Relaxed crystal structures

LaAuO2 (R-3m), relaxed in r2SCANh:
{"group": "R-3m", "cell": {"a": 3.874, "c": 17.84}, "sites": [["Au", "3a", 0, 0, 0], ["La", "3b", 0, 0, 0.5], ["O", "6c", 0, 0, 0.112]]}

AcAuO2 (R-3m), relaxed in r2SCANh:
{"group": "R-3m", "cell": {"a": 4.047, "c": 17.828}, "sites": [["Au", "3a", 0, 0, 0], ["Ac", "3b", 0, 0, 0.5], ["O", "6c", 0, 0, 0.112]]}

TlLaO2 (R-3m), relaxed in r2SCANh:
{"group": "R-3m", "cell": {"a": 3.734, "c": 19.133}, "sites": [["Tl", "3a", 0, 0, 0], ["La", "3b", 0, 0, 0.5], ["O", "6c", 0, 0, 0.2271]]}

LaAgO2 (R-3m), relaxed in r2SCANh:
{"group": "R-3m", "cell": {"a": 3.726, "c": 15.658}, "sites": [["Ag", "3a", 0, 0, 0], ["La", "3b", 0, 0, 0.5], ["O", "6c", 0, 0, 0.24]]}
